Relaxed crystal structures

SnGeO4 (P21/c), relaxed in r2SCANh:
{"group": "P2_1/c", "cell": {"a": 6.067, "b": 4.602, "c": 5.447, "beta": 123.99}, "sites": [["Sn", "2a", 0, 0, 0], ["Ge", "2b", 0.5, 0, 0], ["O", "4e", 0.1662, 0.3289, 0.2972], ["O", "4e", 0.6371, 0.2928, 0.3072]]}
